Relaxed structures from a DFT study of a Si vacancy near the interface of SiO2 on the polar faces of 4H-SiC

They can include metastable forms and reference structures, such as a clean host or a free molecule. Learned potentials proposed many of the starting structures, and made any amorphous part.

A periodic cell (C91H8O63Si119, charge -1, net moment 1 μB), relaxed in r2SCAN:
281
Lattice="11.0972 0 0 -0.4268 11.089 0 -0.8096 0.6209 25.9901" pbc="T T T"
C 4.075 4.627 0.503
C 4.927 1.635 0.648
C 6.018 6.843 0.65
C 3.167 7.634 0.62
C 7.95 1.052 0.745
C 1.002 5.292 0.727
C 9.355 5.892 0.733
C 8.279 9.147 0.68
C 10.852 0.083 0.768
C 1.889 2.373 0.761
C 10.025 3.011 0.781
C 7.03 3.888 0.774
C 0.178 8.287 0.804
C 5.295 9.83 0.789
C 2.315 10.56 0.757
Si 3.626 2.9 1.231
Si 2.776 5.855 1.159
Si 6.59 2.18 1.347
Si 5.769 5.152 1.302
Si 4.892 8.099 1.339
Si 1.89 8.818 1.335
Si 7.026 10.314 1.285
Si 1.452 0.653 1.375
Si 0.607 3.571 1.377
Si 8.734 4.284 1.381
Si -0.207 6.591 1.437
Si 9.946 9.462 1.391
Si 4.028 11.046 1.362
Si 9.634 1.335 1.491
C 2.756 5.846 3.122
C 6.59 2.154 3.237
C 3.62 2.9 3.162
C 5.731 5.113 3.197
C 4.874 8.08 3.221
C 1.903 8.807 3.229
C 7.026 10.321 3.203
C 4.03 11.04 3.244
C 1.467 0.668 3.259
C 9.6 1.382 3.33
C 0.62 3.609 3.259
C 8.738 4.351 3.252
C -0.221 6.571 3.287
C 10.001 9.522 3.27
C 7.875 7.331 3.356
Si 5.311 3.394 3.837
Si 2.341 4.13 3.812
Si 7.447 5.618 3.821
Si 4.456 6.348 3.815
Si 1.496 7.072 3.843
Si 6.607 8.562 3.808
Si 6.169 0.43 3.86
Si 3.182 1.181 3.852
Si 0.207 1.895 3.913
Si 8.299 2.633 3.882
Si 10.442 4.846 3.879
Si 9.563 7.802 3.871
Si 3.606 9.307 3.861
Si 0.613 10.025 3.875
Si 8.721 10.745 3.897
C 5.31 3.383 5.744
C 2.342 4.129 5.732
C 7.442 5.586 5.746
C 4.455 6.347 5.729
C 1.495 7.075 5.746
C 6.58 8.577 5.742
C 6.165 0.423 5.758
C 3.181 1.177 5.761
C 0.199 1.899 5.794
C 8.296 2.631 5.769
C 10.441 4.851 5.767
C 9.597 7.811 5.779
C 3.603 9.308 5.761
C 0.622 10.033 5.776
C 8.722 10.755 5.784
Si 7.864 7.33 6.337
Si 1.479 0.671 6.399
Si 9.576 1.395 6.382
Si 6.584 2.142 6.373
Si 3.612 2.897 6.381
Si 0.637 3.632 6.374
Si 8.724 4.364 6.366
Si 5.734 5.114 6.354
Si 2.765 5.848 6.375
Si -0.217 6.583 6.367
Si 4.886 8.073 6.366
Si 1.906 8.801 6.385
Si 10.011 9.53 6.396
Si 7.01 10.278 6.392
Si 4.034 11.029 6.386
C 5.725 5.116 8.247
C 7.861 7.336 8.235
C 1.477 0.675 8.296
C 9.576 1.396 8.262
C 6.58 2.133 8.264
C 3.612 2.89 8.288
C 0.643 3.632 8.261
C 8.731 4.361 8.253
C 2.758 5.846 8.282
C -0.212 6.584 8.252
C 4.883 8.068 8.271
C 1.905 8.801 8.283
C 10.01 9.541 8.288
C 7.013 10.286 8.293
C 4.032 11.025 8.29
Si 6.992 3.864 8.838
Si 9.159 6.12 8.825
Si 7.873 0.922 8.916
Si 4.881 1.657 8.938
Si 1.908 2.406 8.923
Si 10.038 3.112 8.851
Si 4.033 4.614 8.917
Si 1.052 5.351 8.91
Si 6.165 6.837 8.885
Si 3.187 7.57 8.916
Si 0.195 8.304 8.902
Si 8.294 9.048 8.901
Si 5.307 9.788 8.921
Si 2.329 10.527 8.916
Si -0.666 11.27 8.909
C 10.049 3.1 10.718
C 6.983 3.854 10.695
C 9.159 6.124 10.681
C 7.876 0.928 10.833
C 1.905 2.414 10.836
C 4.035 4.614 10.831
C 1.05 5.347 10.827
C 6.164 6.835 10.791
C 3.189 7.572 10.829
C 0.191 8.3 10.799
C 8.293 9.05 10.804
C 5.307 9.789 10.832
C 2.324 10.529 10.81
C -0.67 11.279 10.807
C 4.878 1.655 10.874
Si 8.73 4.36 11.109
Si 1.47 0.68 11.415
Si 5.769 5.098 11.395
Si -0.261 6.566 11.402
Si 7.879 7.304 11.394
Si 1.894 8.803 11.425
Si 10.01 9.547 11.403
Si 7.018 10.284 11.445
Si 9.585 1.431 11.457
Si 6.604 2.169 11.455
Si 3.599 2.906 11.503
Si 0.602 3.626 11.461
Si 2.762 5.848 11.46
Si 4.899 8.064 11.467
Si 4.019 11.003 11.483
C 8.736 4.343 12.836
C 1.473 0.682 13.277
C 5.812 5.085 13.281
C -0.289 6.538 13.31
C 7.897 7.275 13.296
C 1.875 8.801 13.303
C 10.013 9.563 13.277
C 7.018 10.284 13.338
C 9.581 1.457 13.443
C 6.616 2.181 13.394
C 0.562 3.63 13.421
C 2.78 5.863 13.372
C 4.915 8.059 13.417
C 4.016 10.985 13.41
C 3.579 2.925 13.473
Si 7.633 5.443 13.81
Si 8.352 2.884 13.893
Si 10.192 4.797 13.863
Si 4.55 6.303 13.933
Si 1.417 7.077 13.907
Si 9.592 7.82 13.86
Si 0.614 10.049 13.896
Si 8.726 10.782 13.941
Si 6.166 0.432 13.971
Si 3.16 1.151 13.972
Si 0.222 1.878 14.003
Si 5.344 3.417 13.972
Si 6.658 8.531 13.974
Si 3.553 9.221 14.04
Si 2.243 4.199 14.052
C 8.715 4.412 15.162
H 1.256 7.152 15.354
O 9.534 7.952 15.494
O 0.667 10.216 15.546
O 6.055 0.435 15.59
O 2.955 1.031 15.606
O 5.506 3.627 15.608
O 4.785 6.168 15.567
O 6.983 8.569 15.611
O 8.73 10.525 15.577
O 0.425 1.665 15.667
O 1.99 4.482 15.673
O 3.321 8.948 15.661
Si 8.481 9.014 16.144
Si 1.528 0.55 16.232
H 8.695 4.452 16.248
Si 5.181 4.918 16.532
H 10.389 1.75 17.098
Si 2.393 5.134 17.11
O 2.435 6.751 17.107
Si 3.074 8.247 17.119
Si 6.214 0.749 17.151
O 7.44 1.785 17.323
O 3.875 4.573 17.423
O 4.875 1.458 17.744
O 6.27 5.285 17.663
O 8.747 8.962 17.712
O 4.539 8.175 17.786
O 1.218 11.508 17.834
O 6.072 10.407 17.872
O 10.006 1.529 17.959
O 2.088 9.109 18.074
O 1.493 4.584 18.337
Si 8.597 2.151 18.395
O 8.714 3.774 18.523
Si 5.568 9.067 18.641
O 8.94 6.483 18.704
Si 8.382 7.99 18.948
Si 1.468 10.328 18.947
Si 4.547 2.214 19.145
O 6.77 8.067 19.053
O 2.984 2.6 19.274
Si 5.877 5.039 19.26
O 5.482 3.483 19.412
Si 8.696 5.077 19.491
O 0.05 10.015 19.643
Si 1.876 3.702 19.66
H 4.826 5.934 19.732
O 8.15 1.448 19.782
O 4.829 9.552 19.976
O 7.221 5.23 20.142
O 0.519 2.997 20.197
O 2.49 10.675 20.175
O 4.961 1.16 20.285
O 9.038 8.589 20.281
O 9.798 4.87 20.645
Si 4.045 10.766 20.677
Si 10.086 9.692 20.823
O 2.437 4.643 20.882
Si 8.656 1.164 21.29
Si -0.521 3.603 21.3
O 9.249 10.989 21.309
O 9.513 2.478 21.723
O 1.068 6.697 21.746
O -0.222 9.02 22.064
O 7.334 0.93 22.209
Si 1.661 5.246 22.184
O 4.507 10.667 22.22
O 0.411 4.22 22.494
Si 0.212 7.636 22.756
Si 5.617 11.502 23.082
O 9.985 6.781 23.184
O 2.535 5.498 23.514
O 5.211 1.546 23.845
O 1.158 7.923 24.036
O 8.877 4.424 24.084
O 4.115 3.691 24.216
O 3.943 8.181 24.226
O 9.748 1.984 24.308
O 5.086 5.984 24.282
O 6.7 8.21 24.278
O 2.394 10.122 24.33
O 8.709 10.331 24.321
O 6.156 10.604 24.283
O -0.003 11.217 24.335
O 2.612 1.584 24.367
Si 9.619 5.848 24.447
Si 3.696 5.172 24.613
Si 4.069 2.2 24.759
Si 5.328 7.508 24.816
Si 2.463 8.565 24.762
Si 7.309 9.633 24.867
Si 1.495 11.315 24.908
Si 9.62 11.581 24.896
Si 8.807 3.091 25.049
O 7.434 2.139 25.328
O -0.076 5.681 25.283
O 8.551 6.704 25.343
H 0.997 3.006 25.655
H 6.251 4.501 25.67
H -0.663 8.86 25.699
H 4.468 10.455 25.686

A periodic cell (C91H8O63Si119, net moment 2 μB), relaxed in r2SCAN:
281
Lattice="11.0972 0 0 -0.4268 11.089 0 -0.8096 0.6209 25.9901" pbc="T T T"
C 4.062 4.628 0.497
C 4.925 1.637 0.645
C 6.008 6.829 0.637
C 3.171 7.632 0.612
C 7.954 1.054 0.734
C 0.974 5.293 0.715
C 9.356 5.908 0.737
C 8.301 9.179 0.652
C 10.853 0.098 0.758
C 1.884 2.379 0.756
C 10.016 3.031 0.774
C 7.024 3.886 0.768
C 0.19 8.3 0.795
C 5.298 9.829 0.781
C 2.318 10.564 0.752
Si 3.623 2.898 1.232
Si 2.77 5.861 1.162
Si 6.584 2.174 1.346
Si 5.754 5.138 1.303
Si 4.888 8.101 1.337
Si 1.903 8.826 1.335
Si 7.02 10.323 1.284
Si 1.458 0.658 1.375
Si 0.602 3.57 1.38
Si 8.714 4.276 1.401
Si 9.969 9.481 1.389
Si 4.03 11.048 1.361
Si 9.633 1.344 1.49
Si -0.198 6.625 1.454
C 2.757 5.845 3.118
C 6.594 2.15 3.233
C 3.62 2.898 3.159
C 5.732 5.108 3.195
C 4.879 8.076 3.215
C 1.909 8.806 3.226
C 7.032 10.317 3.196
C 4.034 11.038 3.24
C 1.47 0.668 3.255
C 9.603 1.382 3.325
C 0.62 3.609 3.255
C 8.739 4.345 3.258
C -0.213 6.572 3.289
C 10.006 9.52 3.263
C 7.89 7.314 3.396
Si 5.31 3.387 3.841
Si 2.344 4.127 3.816
Si 7.442 5.588 3.844
Si 4.457 6.343 3.819
Si 6.597 8.57 3.814
Si 6.17 0.429 3.863
Si 3.185 1.179 3.855
Si 0.211 1.893 3.917
Si 8.3 2.624 3.89
Si 10.447 4.842 3.887
Si 1.507 7.073 3.851
Si 9.592 7.806 3.892
Si 3.61 9.308 3.864
Si 0.622 10.027 3.879
Si 8.727 10.745 3.899
C 5.313 3.379 5.743
C 2.344 4.126 5.73
C 4.458 6.343 5.726
C 1.499 7.073 5.746
C 6.59 8.568 5.736
C 6.17 0.418 5.755
C 3.185 1.174 5.758
C 0.202 1.897 5.792
C 8.299 2.628 5.769
C 10.444 4.85 5.766
C 7.444 5.584 5.751
C 9.6 7.809 5.783
C 3.609 9.305 5.759
C 0.626 10.031 5.774
C 8.727 10.753 5.78
Si 1.483 0.669 6.404
Si 9.581 1.393 6.388
Si 6.586 2.138 6.379
Si 3.614 2.893 6.386
Si 0.641 3.629 6.38
Si 8.729 4.358 6.375
Si 5.732 5.109 6.362
Si 2.767 5.844 6.381
Si -0.21 6.578 6.376
Si 7.869 7.325 6.353
Si 4.888 8.068 6.37
Si 1.91 8.799 6.39
Si 10.016 9.532 6.404
Si 7.016 10.277 6.396
Si 4.038 11.027 6.391
C 5.727 5.113 8.247
C 7.864 7.334 8.237
C 1.48 0.673 8.294
C 9.579 1.393 8.261
C 6.583 2.13 8.263
C 3.614 2.888 8.287
C 0.646 3.63 8.26
C 8.734 4.358 8.253
C 2.761 5.843 8.281
C -0.209 6.582 8.252
C 4.888 8.066 8.267
C 1.908 8.799 8.282
C 10.014 9.539 8.288
C 7.016 10.282 8.289
C 4.035 11.023 8.289
Si 6.994 3.861 8.843
Si 9.163 6.117 8.831
Si 7.875 0.92 8.92
Si 4.884 1.655 8.942
Si 1.911 2.404 8.928
Si 10.041 3.109 8.856
Si 4.035 4.611 8.922
Si 1.055 5.348 8.916
Si 6.167 6.834 8.891
Si 3.19 7.568 8.92
Si 0.199 8.303 8.907
Si 8.297 9.047 8.906
Si 5.31 9.786 8.925
Si 2.332 10.525 8.919
Si -0.663 11.269 8.914
C 10.051 3.098 10.718
C 6.985 3.852 10.695
C 9.162 6.122 10.682
C 7.878 0.926 10.831
C 1.907 2.413 10.835
C 4.038 4.613 10.831
C 1.052 5.346 10.827
C 6.166 6.833 10.791
C 3.192 7.571 10.827
C 0.193 8.298 10.798
C 8.295 9.048 10.803
C 5.309 9.787 10.831
C 2.326 10.527 10.808
C -0.668 11.278 10.806
C 4.88 1.654 10.873
Si 8.732 4.358 11.113
Si 1.472 0.678 11.418
Si 5.771 5.096 11.399
Si -0.258 6.564 11.407
Si 7.881 7.303 11.398
Si 1.896 8.802 11.427
Si 10.013 9.546 11.406
Si 7.02 10.282 11.448
Si 9.586 1.429 11.461
Si 6.605 2.167 11.459
Si 3.601 2.904 11.507
Si 0.604 3.625 11.464
Si 2.764 5.847 11.463
Si 4.901 8.063 11.471
Si 4.021 11.001 11.485
C 8.737 4.342 12.838
C 1.475 0.681 13.275
C 5.813 5.084 13.282
C -0.287 6.537 13.311
C 7.899 7.275 13.297
C 1.876 8.8 13.302
C 10.014 9.562 13.277
C 7.019 10.283 13.338
C 9.582 1.456 13.441
C 6.618 2.18 13.394
C 0.563 3.629 13.419
C 2.781 5.862 13.371
C 4.917 8.058 13.416
C 4.017 10.984 13.408
C 3.581 2.924 13.471
Si 7.634 5.442 13.813
Si 8.354 2.882 13.896
Si 10.194 4.796 13.866
Si 4.551 6.302 13.935
Si 1.419 7.077 13.908
Si 9.594 7.819 13.863
Si 0.616 10.049 13.896
Si 8.727 10.782 13.942
Si 6.167 0.43 13.972
Si 3.162 1.15 13.971
Si 0.223 1.878 14.002
Si 5.346 3.416 13.974
Si 6.659 8.531 13.976
Si 3.554 9.22 14.041
Si 2.244 4.198 14.053
C 8.717 4.41 15.164
H 1.257 7.152 15.355
O 9.534 7.954 15.496
O 0.668 10.217 15.544
O 6.051 0.433 15.589
O 2.955 1.031 15.604
O 5.506 3.627 15.608
O 4.784 6.167 15.567
O 6.984 8.571 15.611
O 8.731 10.527 15.576
O 0.425 1.666 15.665
O 1.988 4.482 15.671
O 3.321 8.947 15.659
Si 8.482 9.016 16.145
Si 1.527 0.552 16.229
H 8.697 4.451 16.25
Si 5.178 4.916 16.533
Si 6.21 0.754 17.149
H 10.389 1.75 17.1
Si 2.39 5.134 17.109
O 2.433 6.75 17.107
Si 3.07 8.247 17.117
O 7.436 1.791 17.316
O 3.872 4.57 17.423
O 4.872 1.469 17.74
O 6.267 5.285 17.665
O 8.746 8.97 17.714
O 4.533 8.179 17.789
O 1.215 11.513 17.831
O 6.065 10.414 17.876
O 10.002 1.531 17.96
O 2.079 9.109 18.068
O 1.488 4.584 18.336
Si 8.592 2.158 18.386
O 8.714 3.78 18.52
Si 5.565 9.071 18.64
O 8.938 6.488 18.701
Si 8.379 7.994 18.946
Si 1.462 10.329 18.938
Si 4.543 2.221 19.142
O 6.767 8.073 19.053
O 2.979 2.601 19.281
Si 5.871 5.045 19.26
O 5.474 3.49 19.421
Si 8.69 5.083 19.485
O 0.043 10.022 19.638
Si 1.869 3.702 19.657
H 4.822 5.942 19.733
O 8.139 1.459 19.776
O 4.829 9.552 19.982
O 7.217 5.235 20.142
O 0.513 2.999 20.203
O 2.482 10.675 20.169
O 4.958 1.161 20.28
O 9.034 8.59 20.284
O 9.789 4.878 20.646
Si 4.036 10.769 20.664
Si 10.077 9.703 20.812
O 2.423 4.647 20.884
Si 8.648 1.172 21.278
Si -0.533 3.608 21.295
O 9.239 10.996 21.306
O 9.501 2.484 21.728
O 1.05 6.703 21.751
O -0.23 9.041 22.065
O 7.329 0.936 22.207
Si 1.644 5.25 22.178
O 4.484 10.679 22.215
O 0.389 4.233 22.5
Si 0.205 7.658 22.747
Si 5.604 11.506 23.06
O 9.963 6.817 23.195
O 2.519 5.501 23.515
O 5.22 1.542 23.862
O 1.152 7.933 24.034
O 8.858 4.437 24.077
O 4.116 3.693 24.214
O 3.95 8.189 24.219
O 9.762 2.008 24.309
O 5.081 5.981 24.272
O 6.728 8.189 24.309
O 2.402 10.127 24.33
O 8.709 10.355 24.304
O 6.142 10.581 24.252
O 0 11.219 24.331
O 2.611 1.592 24.365
Si 9.623 5.845 24.422
Si 3.686 5.171 24.599
Si 2.464 8.569 24.748
Si 4.069 2.201 24.753
Si 5.325 7.503 24.799
Si 7.314 9.647 24.83
Si 1.5 11.32 24.9
Si 9.628 11.598 24.881
Si 8.802 3.099 25.039
O 7.44 2.136 25.322
O -0.086 5.698 25.28
O 8.56 6.678 25.386
H 0.996 3.01 25.65
H 6.251 4.497 25.664
H -0.647 8.866 25.691
H 4.471 10.456 25.678

A periodic cell (C91H8O63Si119, charge -3, net moment 1 μB), relaxed in r2SCAN:
281
Lattice="11.0972 0 0 -0.4268 11.089 0 -0.8096 0.6209 25.9901" pbc="T T T"
C 4.059 4.609 0.506
C 3.155 7.647 0.624
C 4.926 1.636 0.651
C 0.995 5.306 0.743
C 9.337 5.91 0.744
C 6.042 6.84 0.658
C 8.294 9.156 0.67
C 10.866 0.101 0.772
C 7.936 1.064 0.763
C 1.884 2.38 0.771
C 10.018 3.025 0.786
C 7.014 3.9 0.786
C 0.168 8.303 0.812
C 5.302 9.824 0.79
C 2.316 10.566 0.762
Si 2.783 5.863 1.15
Si 3.623 2.905 1.223
Si 6.59 2.192 1.349
Si 5.77 5.211 1.279
Si 4.937 8.058 1.31
Si 1.883 8.818 1.328
Si 7.063 10.282 1.254
Si 1.449 0.66 1.372
Si 0.601 3.58 1.377
Si 8.715 4.304 1.386
Si -0.225 6.61 1.44
Si 9.9 9.47 1.365
Si 4.041 11.034 1.354
Si 9.629 1.337 1.486
C 2.76 5.847 3.127
C 6.589 2.154 3.245
C 3.621 2.899 3.166
C 5.734 5.115 3.203
C 4.883 8.075 3.22
C 1.905 8.807 3.232
C 7.033 10.313 3.203
C 4.035 11.037 3.244
C 1.47 0.668 3.264
C 9.601 1.382 3.335
C 0.62 3.61 3.266
C 8.738 4.35 3.264
C -0.219 6.573 3.296
C 9.999 9.521 3.271
C 7.892 7.314 3.438
Si 6.181 0.42 3.846
Si 3.186 1.179 3.841
Si 5.315 3.404 3.827
Si 2.345 4.132 3.803
Si 7.451 5.637 3.829
Si 4.468 6.35 3.804
Si 1.498 7.071 3.834
Si 6.633 8.537 3.794
Si 3.618 9.297 3.844
Si 0.207 1.893 3.906
Si 8.3 2.634 3.876
Si 10.438 4.851 3.875
Si 9.546 7.798 3.876
Si 0.606 10.021 3.863
Si 8.721 10.735 3.887
C 5.309 3.379 5.75
C 2.344 4.128 5.736
C 4.462 6.345 5.737
C 6.167 0.422 5.76
C 3.184 1.175 5.763
C 0.201 1.898 5.798
C 8.299 2.624 5.775
C 10.442 4.852 5.776
C 7.439 5.559 5.771
C 1.503 7.073 5.751
C 9.624 7.816 5.801
C 6.572 8.584 5.755
C 3.605 9.307 5.762
C 0.627 10.034 5.779
C 8.726 10.75 5.791
Si 7.87 7.325 6.283
Si 1.483 0.668 6.388
Si 9.577 1.388 6.374
Si 6.585 2.139 6.362
Si 3.614 2.895 6.371
Si 0.638 3.633 6.366
Si 8.721 4.357 6.367
Si 5.739 5.108 6.353
Si 2.773 5.848 6.367
Si -0.21 6.586 6.366
Si 4.892 8.075 6.358
Si 1.91 8.8 6.373
Si 10.018 9.527 6.393
Si 7.009 10.272 6.384
Si 4.038 11.026 6.373
C 7.865 7.334 8.225
C 1.48 0.673 8.299
C 9.58 1.395 8.267
C 6.583 2.131 8.267
C 3.614 2.888 8.292
C 0.647 3.629 8.265
C 8.737 4.356 8.267
C 5.724 5.113 8.259
C 2.76 5.843 8.288
C -0.207 6.578 8.262
C 4.883 8.065 8.278
C 1.907 8.798 8.286
C 10.014 9.542 8.298
C 7.016 10.286 8.3
C 4.035 11.023 8.293
Si 10.041 3.11 8.849
Si 6.995 3.863 8.833
Si 9.159 6.121 8.816
Si 7.876 0.92 8.909
Si 4.885 1.654 8.929
Si 1.912 2.403 8.916
Si 4.035 4.613 8.913
Si 1.054 5.348 8.906
Si 6.171 6.836 8.873
Si 3.19 7.567 8.91
Si 0.197 8.302 8.895
Si 8.296 9.042 8.889
Si 5.311 9.785 8.912
Si 2.332 10.524 8.908
Si -0.664 11.268 8.905
C 10.053 3.097 10.724
C 6.985 3.852 10.699
C 9.161 6.123 10.683
C 7.879 0.927 10.837
C 1.909 2.411 10.84
C 4.037 4.611 10.837
C 1.053 5.344 10.833
C 6.167 6.833 10.793
C 3.191 7.569 10.833
C 0.194 8.298 10.802
C 8.295 9.047 10.805
C 5.309 9.787 10.835
C 2.327 10.526 10.813
C -0.667 11.278 10.812
C 4.88 1.653 10.877
Si 8.733 4.359 11.103
Si 1.472 0.677 11.412
Si 6.606 2.168 11.45
Si 5.771 5.097 11.389
Si -0.259 6.564 11.396
Si 7.881 7.303 11.387
Si 1.896 8.801 11.42
Si 10.012 9.545 11.397
Si 7.021 10.282 11.438
Si 9.588 1.429 11.452
Si 3.601 2.903 11.499
Si 0.605 3.623 11.457
Si 2.763 5.846 11.457
Si 4.901 8.062 11.459
Si 4.022 11.001 11.477
C 8.738 4.342 12.834
C 1.476 0.679 13.279
C 5.814 5.083 13.282
C -0.287 6.536 13.311
C 7.899 7.274 13.297
C 1.876 8.8 13.305
C 10.014 9.561 13.278
C 7.02 10.282 13.339
C 9.583 1.455 13.448
C 6.618 2.179 13.397
C 0.564 3.628 13.425
C 2.782 5.862 13.375
C 4.917 8.058 13.418
C 4.019 10.983 13.411
C 3.582 2.922 13.478
Si 7.635 5.442 13.806
Si 8.355 2.882 13.89
Si 10.194 4.796 13.86
Si 4.552 6.302 13.93
Si 1.418 7.076 13.904
Si 9.594 7.817 13.857
Si 0.615 10.047 13.893
Si 8.727 10.78 13.939
Si 6.169 0.43 13.968
Si 3.162 1.149 13.971
Si 0.224 1.877 14.001
Si 5.347 3.415 13.97
Si 6.66 8.529 13.97
Si 3.555 9.22 14.036
Si 2.246 4.197 14.051
C 8.717 4.41 15.161
H 1.257 7.152 15.352
O 9.535 7.949 15.494
O 0.666 10.213 15.547
O 6.06 0.431 15.59
O 2.956 1.025 15.608
O 5.508 3.628 15.609
O 4.787 6.168 15.567
O 6.982 8.567 15.611
O 8.731 10.522 15.578
O 0.429 1.663 15.669
O 1.992 4.481 15.675
O 3.322 8.95 15.662
Si 8.481 9.01 16.141
Si 1.529 0.545 16.232
H 8.696 4.45 16.247
Si 5.183 4.918 16.53
Si 6.214 0.753 17.149
H 10.387 1.759 17.083
Si 2.395 5.134 17.109
O 2.438 6.752 17.107
Si 3.075 8.249 17.117
O 7.442 1.786 17.322
O 3.878 4.576 17.422
O 4.874 1.471 17.728
O 6.271 5.286 17.663
O 8.744 8.958 17.71
O 4.542 8.174 17.78
O 1.22 11.501 17.834
O 10.008 1.534 17.944
O 6.065 10.412 17.876
O 2.091 9.107 18.075
O 1.494 4.588 18.335
Si 8.6 2.151 18.396
O 8.715 3.776 18.519
Si 5.563 9.07 18.644
O 8.934 6.482 18.702
Si 8.38 7.99 18.95
O 6.766 8.07 19.049
Si 1.466 10.323 18.954
Si 4.542 2.214 19.138
O 2.981 2.607 19.264
Si 5.878 5.036 19.261
O 5.48 3.481 19.406
Si 8.701 5.075 19.494
O 0.045 10.005 19.638
Si 1.876 3.709 19.667
H 4.829 5.932 19.732
O 8.157 1.446 19.776
O 4.812 9.547 19.971
O 7.223 5.225 20.14
O 0.518 2.999 20.188
O 2.486 10.676 20.177
O 4.958 1.15 20.262
O 9.035 8.589 20.278
O 9.806 4.87 20.639
Si 4.043 10.764 20.69
Si 10.086 9.687 20.834
O 2.439 4.649 20.878
Si 8.652 1.162 21.297
Si -0.515 3.603 21.308
O 9.253 10.992 21.288
O 9.512 2.48 21.707
O 1.056 6.688 21.743
O -0.218 9.007 22.056
O 7.319 0.939 22.184
Si 1.67 5.251 22.199
O 4.511 10.675 22.218
O 0.424 4.209 22.488
Si 0.213 7.627 22.775
Si 5.62 11.509 23.102
O 9.983 6.773 23.187
O 2.542 5.5 23.514
O 5.199 1.57 23.816
O 1.166 7.921 24.032
O 8.886 4.425 24.078
O 4.103 3.698 24.212
O 3.938 8.187 24.212
O 9.723 1.981 24.302
O 5.084 5.995 24.272
O 6.67 8.245 24.266
O 2.371 10.123 24.321
O 8.72 10.328 24.273
O 6.173 10.632 24.285
O -0.007 11.245 24.332
O 2.617 1.584 24.366
Si 9.605 5.855 24.468
Si 3.71 5.185 24.636
Si 4.069 2.21 24.765
Si 2.475 8.568 24.775
Si 5.325 7.516 24.879
Si 7.319 9.644 24.912
Si 1.488 11.319 24.916
Si 9.602 11.573 24.902
Si 8.798 3.095 25.058
O 7.42 2.163 25.331
O -0.084 5.694 25.29
O 8.53 6.706 25.345
H 0.991 3.01 25.666
H 6.248 4.514 25.681
H -0.673 8.864 25.707
H 4.473 10.449 25.687
